Relaxed structures from a DFT study of Ta(CH3) adsorbed on Al-terminated Al3Ta(110)

They can include metastable forms and reference structures, such as a clean host or a free molecule. Learned potentials proposed many of the starting structures, and made any amorphous part.

A slab (Al66CH3Ta19), relaxed in rev-vdW-DF2 with the first 48 atoms held:
89
Lattice="10.8783 0 0 -2.7196 12.8247 0 0 0 25" pbc="T T F"
Al 1.36 2.138 6
Al 4.079 2.138 6
Al 6.799 2.138 6
Al 9.518 2.138 6
Al -1.36 6.412 6
Al 1.36 6.412 6
Al 4.079 6.412 6
Al 6.799 6.412 6
Al -1.36 10.687 6
Al 1.36 10.687 6
Al 4.079 10.687 6
Al 6.799 10.687 6
Al 0 0 7.36
Ta 2.72 0 7.36
Al 5.439 0 7.36
Ta 8.159 0 7.36
Ta 0 4.275 7.36
Al 2.72 4.275 7.36
Ta 5.439 4.275 7.36
Al 8.159 4.275 7.36
Al 0 8.55 7.36
Ta 2.72 8.55 7.36
Al 5.439 8.55 7.36
Ta 8.159 8.55 7.36
Al 1.36 2.138 8.72
Al 4.079 2.138 8.72
Al 6.799 2.138 8.72
Al 9.518 2.138 8.72
Al -1.36 6.412 8.72
Al 1.36 6.412 8.72
Al 4.079 6.412 8.72
Al 6.799 6.412 8.72
Al -1.36 10.687 8.72
Al 1.36 10.687 8.72
Al 4.079 10.687 8.72
Al 6.799 10.687 8.72
Ta 0 0 10.079
Al 2.72 0 10.079
Ta 5.439 0 10.079
Al 8.159 0 10.079
Al 0 4.275 10.079
Ta 2.72 4.275 10.079
Al 5.439 4.275 10.079
Ta 8.159 4.275 10.079
Ta 0 8.55 10.079
Al 2.72 8.55 10.079
Ta 5.439 8.55 10.079
Al 8.159 8.55 10.079
Al 4.083 2.144 11.426
Al 6.804 2.141 11.409
Al 9.523 2.133 11.412
Al 1.355 6.411 11.413
Al 4.073 6.41 11.414
Al 6.789 6.412 11.414
Al 9.51 6.418 11.413
Al 1.363 10.68 11.427
Al 4.084 10.683 11.411
Al 6.803 10.692 11.41
Al 1.359 2.142 11.464
Al -1.361 10.683 11.464
Ta 2.759 0 12.682
Ta 8.162 0 12.788
Ta -0.024 4.277 12.787
Ta 5.425 4.266 12.794
Ta 2.706 8.549 12.796
Ta 8.133 8.557 12.784
Al 2.735 12.821 12.945
Al 0.035 0.003 13.045
Al 2.701 4.267 12.99
Al 8.139 4.285 13
Al 5.42 8.54 13
Al -0.019 8.559 12.99
Al 4.025 2.127 14.114
Al 6.781 2.137 14.053
Al 9.48 2.154 14.057
Al 1.338 6.412 14.056
Al 4.064 6.407 14.057
Al 6.784 6.416 14.052
Al 9.496 6.415 14.055
Al 1.305 10.695 14.117
Al 4.058 10.684 14.056
Al 6.76 10.673 14.055
Al 1.301 2.256 14.281
Al -1.414 10.575 14.277
Ta 2.476 0.003 15.276
H 5.2 0.008 16.435
C 4.125 0.005 16.676
H 3.922 0.898 17.309
H 1.206 11.933 17.304

A slab (Al66CH3Ta19), relaxed in rev-vdW-DF2 with the first 48 atoms held:
89
Lattice="10.8783 0 0 -2.7196 12.8247 0 0 0 25" pbc="T T F"
Al 1.36 2.138 6
Al 4.079 2.138 6
Al 6.799 2.138 6
Al 9.518 2.138 6
Al -1.36 6.412 6
Al 1.36 6.412 6
Al 4.079 6.412 6
Al 6.799 6.412 6
Al -1.36 10.687 6
Al 1.36 10.687 6
Al 4.079 10.687 6
Al 6.799 10.687 6
Al 0 0 7.36
Ta 2.72 0 7.36
Al 5.439 0 7.36
Ta 8.159 0 7.36
Ta 0 4.275 7.36
Al 2.72 4.275 7.36
Ta 5.439 4.275 7.36
Al 8.159 4.275 7.36
Al 0 8.55 7.36
Ta 2.72 8.55 7.36
Al 5.439 8.55 7.36
Ta 8.159 8.55 7.36
Al 1.36 2.138 8.72
Al 4.079 2.138 8.72
Al 6.799 2.138 8.72
Al 9.518 2.138 8.72
Al -1.36 6.412 8.72
Al 1.36 6.412 8.72
Al 4.079 6.412 8.72
Al 6.799 6.412 8.72
Al -1.36 10.687 8.72
Al 1.36 10.687 8.72
Al 4.079 10.687 8.72
Al 6.799 10.687 8.72
Ta 0 0 10.079
Al 2.72 0 10.079
Ta 5.439 0 10.079
Al 8.159 0 10.079
Al 0 4.275 10.079
Ta 2.72 4.275 10.079
Al 5.439 4.275 10.079
Ta 8.159 4.275 10.079
Ta 0 8.55 10.079
Al 2.72 8.55 10.079
Ta 5.439 8.55 10.079
Al 8.159 8.55 10.079
Al 1.361 2.143 11.407
Al 4.079 2.142 11.407
Al 6.791 2.125 11.448
Al -1.353 6.424 11.449
Al 1.36 6.407 11.407
Al 4.078 6.407 11.407
Al -1.364 10.684 11.415
Al 1.36 10.687 11.409
Al 4.084 10.691 11.415
Al 6.799 10.687 11.418
Al 9.526 2.124 11.451
Al 6.791 6.425 11.451
Al 8.157 4.275 12.717
Ta 0.008 4.276 12.783
Ta 5.428 4.274 12.782
Ta 2.718 8.556 12.793
Ta 8.159 8.557 12.797
Ta 0.002 12.818 12.793
Ta 5.439 12.818 12.797
Al 5.447 0.025 13.02
Al 10.871 0.025 13.018
Al 2.718 4.275 13.022
Al -0.008 8.525 13.02
Al 5.446 8.525 13.019
Al 1.37 2.143 14.039
Al 4.066 2.142 14.038
Al 1.372 6.409 14.038
Al 4.068 6.407 14.038
Al -1.362 10.684 14.048
Al 1.36 10.687 14.043
Al 4.082 10.691 14.048
Al 6.799 10.688 14.053
Al 6.823 2.199 14.17
Al 9.498 2.196 14.176
Al 6.82 6.35 14.174
Al 9.495 6.353 14.172
Ta 8.164 4.273 15.37
C 8.254 4.25 17.509
H 9.307 4.428 17.801
H 7.934 3.284 17.935
H 7.639 5.057 17.948

A slab (Al66CH3Ta19), relaxed in rev-vdW-DF2 with the first 48 atoms held:
89
Lattice="10.8783 0 0 -2.7196 12.8247 0 0 0 25" pbc="T T F"
Al 1.36 2.138 6
Al 4.079 2.138 6
Al 6.799 2.138 6
Al 9.518 2.138 6
Al -1.36 6.412 6
Al 1.36 6.412 6
Al 4.079 6.412 6
Al 6.799 6.412 6
Al -1.36 10.687 6
Al 1.36 10.687 6
Al 4.079 10.687 6
Al 6.799 10.687 6
Al 0 0 7.36
Ta 2.72 0 7.36
Al 5.439 0 7.36
Ta 8.159 0 7.36
Ta 0 4.275 7.36
Al 2.72 4.275 7.36
Ta 5.439 4.275 7.36
Al 8.159 4.275 7.36
Al 0 8.55 7.36
Ta 2.72 8.55 7.36
Al 5.439 8.55 7.36
Ta 8.159 8.55 7.36
Al 1.36 2.138 8.72
Al 4.079 2.138 8.72
Al 6.799 2.138 8.72
Al 9.518 2.138 8.72
Al -1.36 6.412 8.72
Al 1.36 6.412 8.72
Al 4.079 6.412 8.72
Al 6.799 6.412 8.72
Al -1.36 10.687 8.72
Al 1.36 10.687 8.72
Al 4.079 10.687 8.72
Al 6.799 10.687 8.72
Ta 0 0 10.079
Al 2.72 0 10.079
Ta 5.439 0 10.079
Al 8.159 0 10.079
Al 0 4.275 10.079
Ta 2.72 4.275 10.079
Al 5.439 4.275 10.079
Ta 8.159 4.275 10.079
Ta 0 8.55 10.079
Al 2.72 8.55 10.079
Ta 5.439 8.55 10.079
Al 8.159 8.55 10.079
Al 1.357 2.143 11.447
Al 6.794 2.133 11.413
Al 9.515 2.145 11.416
Al -1.351 6.419 11.418
Al 1.366 6.411 11.414
Al 4.09 6.402 11.411
Al 6.81 6.414 11.416
Al -1.366 10.676 11.429
Al 4.079 10.692 11.409
Al 6.797 10.682 11.4
Al 4.086 2.145 11.468
Al 1.368 10.681 11.458
Ta -0.028 12.809 12.658
Ta 8.157 0.005 12.791
Ta 0.015 4.281 12.793
Ta 5.47 4.273 12.778
Ta 2.753 8.54 12.78
Ta 8.178 8.579 12.81
Al 10.869 0.006 12.931
Al 2.741 4.249 12.989
Al 8.183 4.292 12.998
Al 5.463 8.533 12.989
Al 0.019 8.564 13.004
Al 5.399 0.012 13.098
Al 6.804 10.686 14.026
Al 9.559 2.141 14.066
Al 6.836 2.161 14.062
Al -1.339 6.42 14.065
Al 1.387 6.409 14.054
Al 4.112 6.405 14.05
Al 6.824 6.418 14.054
Al 4.126 10.667 14.052
Al 1.433 2.11 14.179
Al -1.301 10.742 14.203
Al 4.145 2.281 14.325
Al 1.457 10.519 14.275
Ta 0.304 12.742 15.17
C -1.394 11.674 16.301
H -2.251 12.348 16.459
H -1.727 10.654 16.564
H -0.634 11.888 17.102

A slab (Al66CH3Ta19), relaxed in rev-vdW-DF2 with the first 48 atoms held:
89
Lattice="10.8783 0 0 -2.7196 12.8247 0 0 0 25" pbc="T T F"
Al 1.36 2.138 6
Al 4.079 2.138 6
Al 6.799 2.138 6
Al 9.518 2.138 6
Al -1.36 6.412 6
Al 1.36 6.412 6
Al 4.079 6.412 6
Al 6.799 6.412 6
Al -1.36 10.687 6
Al 1.36 10.687 6
Al 4.079 10.687 6
Al 6.799 10.687 6
Al 0 0 7.36
Ta 2.72 0 7.36
Al 5.439 0 7.36
Ta 8.159 0 7.36
Ta 0 4.275 7.36
Al 2.72 4.275 7.36
Ta 5.439 4.275 7.36
Al 8.159 4.275 7.36
Al 0 8.55 7.36
Ta 2.72 8.55 7.36
Al 5.439 8.55 7.36
Ta 8.159 8.55 7.36
Al 1.36 2.138 8.72
Al 4.079 2.138 8.72
Al 6.799 2.138 8.72
Al 9.518 2.138 8.72
Al -1.36 6.412 8.72
Al 1.36 6.412 8.72
Al 4.079 6.412 8.72
Al 6.799 6.412 8.72
Al -1.36 10.687 8.72
Al 1.36 10.687 8.72
Al 4.079 10.687 8.72
Al 6.799 10.687 8.72
Ta 0 0 10.079
Al 2.72 0 10.079
Ta 5.439 0 10.079
Al 8.159 0 10.079
Al 0 4.275 10.079
Ta 2.72 4.275 10.079
Al 5.439 4.275 10.079
Ta 8.159 4.275 10.079
Ta 0 8.55 10.079
Al 2.72 8.55 10.079
Ta 5.439 8.55 10.079
Al 8.159 8.55 10.079
Al 1.365 2.141 11.409
Al 4.084 2.133 11.412
Al 9.522 2.144 11.426
Al 1.35 6.411 11.413
Al 4.071 6.418 11.412
Al 6.794 6.41 11.413
Al 9.512 6.41 11.414
Al -1.355 10.683 11.411
Al 1.364 10.692 11.41
Al 6.803 10.68 11.427
Al 6.798 2.142 11.464
Al 4.078 10.683 11.464
Ta 8.198 0 12.681
Ta 2.723 0 12.788
Ta -0.014 4.266 12.794
Ta 5.415 4.277 12.787
Ta 8.145 8.549 12.796
Ta 2.694 8.557 12.784
Al -2.705 12.821 12.945
Al 5.474 0.003 13.045
Al 2.699 4.285 13
Al 8.14 4.267 12.99
Al -0.019 8.54 13
Al 5.42 8.559 12.989
Al 1.342 2.137 14.054
Al 9.464 2.126 14.113
Al 4.041 2.154 14.057
Al 1.345 6.416 14.052
Al 4.057 6.415 14.054
Al 6.777 6.412 14.056
Al 9.503 6.408 14.057
Al -1.381 10.684 14.056
Al 1.321 10.673 14.055
Al 6.744 10.696 14.117
Al 6.741 2.256 14.281
Al 4.024 10.574 14.277
Ta 7.914 0.003 15.277
H 10.638 0.011 16.436
C 9.564 0.005 16.675
H 9.359 0.9 17.306
H 6.647 11.934 17.306
